Relaxed structures from a DFT study of interstitial Cl in amorphous In-Zn oxide (In:Zn = 1:1)

They can include metastable forms and reference structures, such as a clean host or a free molecule. Learned potentials proposed many of the starting structures, and made any amorphous part.

A periodic cell (ClIn36O90Zn36, charge -1), relaxed in r2SCAN:
163
Lattice="12.7836 0 0 0 12.7836 0 0 0 12.7836" pbc="T T T"
O 5.349 6.963 0.136
O 8.193 5.289 0.184
O 2.162 3.784 0.286
Zn 8.685 0.762 0.434
In 10.376 5.594 0.355
Zn 0.994 2.287 0.503
In 7.527 7.28 0.46
O 9.693 7.699 0.53
O 10.732 1.012 0.591
Zn 6.017 2.472 0.575
In 4.156 12.532 0.558
Zn 1.561 10.281 0.744
O 12.247 6.374 0.833
Zn 5.568 9.728 0.759
O 7.937 2.62 1.053
O 2.598 6.629 1.114
O 10.814 10.444 1.115
In 11.648 8.381 1.205
Zn 10.683 2.817 1.384
In 1.073 5.157 1.518
In 8.728 10.467 1.51
In 11.981 12.345 1.471
O 5.426 4.064 1.624
O 7.2 9.067 1.615
O 12.533 3.417 1.671
O 2.75 11.42 1.836
O 4.214 8.854 1.871
O 0.805 0.892 1.96
O 5.551 11.597 1.953
O 8.447 12.509 1.977
O 3.88 1.284 2.076
In 7.743 4.463 2.147
Zn 4.914 6.92 2.069
O 0.66 9.236 2.147
O 9.984 4.486 2.208
O 6.931 6.502 2.494
In 2.301 7.94 2.778
In 3.938 3.258 2.864
O 2.022 3.888 3.147
In 2.4 0.222 3.21
In 4.28 10.446 3.234
In 5.819 0.465 3.283
O 11.044 8.376 3.357
In 0.224 2.405 3.465
O 0.887 6.455 3.483
Zn 6.958 8.195 3.48
O 11.619 11.822 3.454
O 10.816 1.873 3.692
Zn 12.198 10.024 3.659
O 8.854 10.31 3.71
In 9.553 12.495 3.677
O 3.999 6.843 3.805
O 5.485 2.383 3.985
O 8.212 4.09 4.162
In 10.338 4.015 4.302
O 4.126 12.294 4.34
O 2.955 9.276 4.408
O 5.797 9.487 4.458
O 7.366 12.678 4.542
Zn 9.564 8.683 4.579
O 1.454 1.236 4.73
In 12.069 7.158 4.705
Zn 7.252 10.714 4.823
O 12.467 3.896 4.915
In 1.448 5.046 4.977
Zn 6.725 3.254 5.135
Zn 4.404 5.611 5.173
Zn 8.079 5.82 5.156
O 10.319 6.027 5.189
O 7.895 7.776 5.238
Zn 4.453 8.267 5.303
O 0.13 9.204 5.308
O 6.173 5.123 5.46
Zn 10.974 1.339 5.584
O 3.204 4.234 5.614
Zn 1.813 10.123 5.659
O 9.826 12.572 5.724
O 10.25 3.073 6.295
O 0.47 6.475 6.333
Zn 4.115 12.559 6.258
O 10.155 8.963 6.502
Zn 10.152 10.861 6.473
O 2.277 11.762 6.55
In 7.88 0.155 6.652
O 7.218 2.22 6.704
O 8.022 10.748 6.667
In 1.405 0.955 6.865
O 4.796 7.182 6.891
O 12.155 1.063 6.992
Zn 12.078 3.474 6.961
O 8.284 5.049 7.106
Zn 0.454 8.373 7.08
O 5.835 12.562 7.134
Zn 10.076 5.974 7.167
In 8.037 8.711 7.237
O 3.558 1.446 7.332
In 6.242 5.59 7.491
O 2.295 9.008 7.462
O 1.062 3.031 7.61
In 3.047 3.648 7.64
Zn 5.581 1.8 7.682
In 8.822 3.071 7.819
O 5.138 3.872 8.023
Cl 11.893 11.002 8.011
O 2.517 5.627 8.101
O 9.172 0.941 8.232
O 11.463 5.016 8.159
Zn 2.318 10.846 8.264
O 9.173 7.301 8.36
In 3.339 7.474 8.476
Zn 5.993 11.142 8.46
Zn 11.19 0.666 8.591
Zn 10.629 8.672 8.607
In 0.556 5.922 8.738
O 12.429 7.949 8.8
O 6.718 9.303 8.798
O 1.472 0.541 9.104
O 4.092 11.431 9.058
O 6.527 5.978 9.493
In 3.538 0.774 9.573
O 11.466 2.311 9.639
Zn 0.729 2.482 9.631
O 5.462 1.619 9.653
O 8.869 3.98 9.719
Zn 8.498 6.005 9.727
O 2.988 2.929 9.84
O 7.296 11.94 9.791
Zn 9.02 0.113 10.012
O 1.506 10.56 9.986
In 4.991 3.775 10.097
Zn 6.129 7.78 10.056
O 9.768 9.594 10.131
In 11.057 4.311 10.18
O 4.275 8.287 10.18
O 0.442 4.465 10.291
O 1.834 7.102 10.25
O 10.933 12.534 10.531
In 0.686 8.751 10.611
In 7.623 10.116 10.782
In 3.709 10.33 10.842
Zn 6.529 0.577 10.916
O 10.16 6.114 10.922
In 0.977 12.405 10.965
Zn 2.16 4.256 11.223
O 3.875 5.259 11.224
Zn 9.927 7.992 11.297
O 7.656 8.051 11.282
O 8.364 1.337 11.39
Zn 11.274 1.548 11.514
O 3.102 12.411 11.513
O 0.499 1.562 11.582
O 6.22 3.679 11.715
In 10.8 10.765 11.695
In 8.331 3.446 11.753
O 11.83 8.856 11.825
O 5.572 10.437 11.807
In 3.306 7.227 11.949
O 2.41 9.199 12.148
O 10.475 3.581 12.171
O 8.732 11.096 12.264
O 5.688 0.823 12.586
O 0.161 11.419 12.601
Zn 5.153 5.04 12.719

A periodic cell (ClIn36O90Zn36, charge -1), relaxed in HSE06:
163
Lattice="12.7836 0 0 0 12.7836 0 0 0 12.7836" pbc="T T T"
O 5.349 6.978 0.135
O 8.187 5.298 0.179
O 2.165 3.779 0.312
In 10.373 5.601 0.345
Zn 8.705 0.797 0.451
Zn 0.991 2.282 0.517
Zn 6.046 2.492 0.549
In 7.534 7.289 0.458
O 9.7 7.687 0.524
O 10.749 1.027 0.593
In 4.151 12.54 0.572
Zn 1.568 10.281 0.744
O 12.238 6.369 0.83
Zn 5.574 9.716 0.765
O 7.949 2.647 1.044
O 2.592 6.634 1.103
O 10.819 10.433 1.098
In 11.653 8.375 1.189
Zn 10.71 2.843 1.369
In 1.073 5.165 1.513
In 8.744 10.47 1.502
In 11.97 12.345 1.463
O 5.428 4.08 1.587
O 7.222 9.074 1.607
O 12.552 3.426 1.69
O 2.747 11.427 1.847
O 4.222 8.854 1.887
O 0.785 0.886 1.975
O 5.533 11.62 1.97
O 8.509 12.5 1.972
O 3.841 1.277 2.074
In 7.769 4.479 2.138
Zn 4.925 6.913 2.075
O 0.666 9.217 2.131
O 9.991 4.498 2.204
O 6.94 6.511 2.482
In 3.932 3.26 2.771
In 2.315 7.935 2.766
In 2.38 0.223 3.21
O 2.048 3.892 3.151
In 4.273 10.449 3.234
In 5.769 0.465 3.317
O 11.044 8.368 3.344
O 0.895 6.456 3.447
O 11.603 11.805 3.429
In 0.226 2.408 3.475
Zn 6.982 8.211 3.475
Zn 12.212 10.009 3.641
O 10.845 1.904 3.722
O 8.843 10.307 3.704
In 9.555 12.462 3.688
O 3.995 6.826 3.808
O 5.471 2.403 3.931
O 8.22 4.1 4.151
In 10.343 4.011 4.297
O 4.098 12.292 4.346
O 2.953 9.276 4.394
O 5.792 9.491 4.448
O 7.337 12.681 4.531
Zn 9.58 8.701 4.586
O 1.436 1.22 4.729
In 12.074 7.149 4.662
Zn 7.248 10.718 4.829
O 12.482 3.917 4.901
In 1.457 5.064 4.938
Zn 6.717 3.254 5.099
Zn 4.402 5.614 5.209
Zn 8.082 5.82 5.172
O 10.332 6.016 5.177
O 7.903 7.784 5.243
Zn 4.455 8.26 5.281
O 0.128 9.198 5.3
O 6.175 5.114 5.477
Zn 10.99 1.351 5.612
O 3.165 4.278 5.671
Zn 1.812 10.102 5.666
O 9.795 12.601 5.713
O 10.294 3.092 6.322
O 0.456 6.468 6.27
Zn 4.094 12.559 6.27
O 10.139 9.007 6.491
Zn 10.146 10.909 6.51
In 7.856 0.175 6.632
O 2.27 11.747 6.563
O 7.205 2.238 6.698
O 8.008 10.773 6.674
In 1.387 0.933 6.865
Zn 12.11 3.599 6.936
O 4.767 7.146 6.876
O 12.154 0.889 6.983
O 8.295 5.051 7.119
Zn 0.471 8.313 7.059
O 5.825 12.581 7.134
Zn 10.098 5.986 7.156
In 8.065 8.73 7.234
O 3.532 1.45 7.337
In 6.236 5.56 7.496
O 2.294 8.985 7.468
O 1.027 2.982 7.611
Zn 5.56 1.817 7.681
In 2.994 3.657 7.66
In 8.825 3.072 7.8
O 5.092 3.881 8.05
Cl 11.866 10.931 8.069
O 9.149 0.951 8.22
O 11.49 5.056 8.19
O 2.462 5.632 8.151
O 9.209 7.324 8.337
Zn 2.318 10.822 8.272
In 3.339 7.456 8.463
Zn 6.007 11.154 8.462
Zn 11.177 0.676 8.594
Zn 10.659 8.695 8.611
O 12.46 7.945 8.813
O 6.742 9.309 8.783
In 0.549 5.947 8.862
O 1.476 0.517 9.125
O 4.093 11.416 9.063
O 6.562 6.017 9.451
In 3.527 0.75 9.551
Zn 0.723 2.46 9.641
O 5.429 1.603 9.655
O 11.465 2.303 9.654
O 8.886 3.965 9.702
Zn 8.523 5.998 9.675
O 2.958 2.913 9.843
O 7.284 11.936 9.816
Zn 8.995 0.132 10.011
Zn 6.139 7.797 10.036
O 1.518 10.555 10.003
In 4.946 3.727 10.11
O 9.764 9.581 10.148
In 11.05 4.293 10.184
O 4.265 8.268 10.155
O 0.427 4.444 10.335
O 1.818 7.099 10.319
O 10.895 12.523 10.53
In 0.701 8.765 10.63
In 7.629 10.116 10.79
In 3.728 10.318 10.842
Zn 6.514 0.581 10.932
O 10.162 6.102 10.911
In 1.02 12.395 10.992
Zn 2.164 4.243 11.25
O 3.881 5.247 11.219
Zn 9.916 7.98 11.297
O 7.644 8.068 11.295
O 8.346 1.35 11.399
Zn 11.289 1.511 11.509
O 3.126 12.396 11.521
O 0.509 1.539 11.596
In 8.341 3.456 11.739
O 6.238 3.684 11.671
In 10.79 10.756 11.686
O 11.842 8.868 11.822
O 5.575 10.412 11.806
In 3.312 7.222 11.952
O 10.465 3.599 12.172
O 2.442 9.204 12.15
O 8.736 11.079 12.265
O 5.662 0.841 12.597
O 0.164 11.428 12.606
Zn 5.212 5.065 12.675
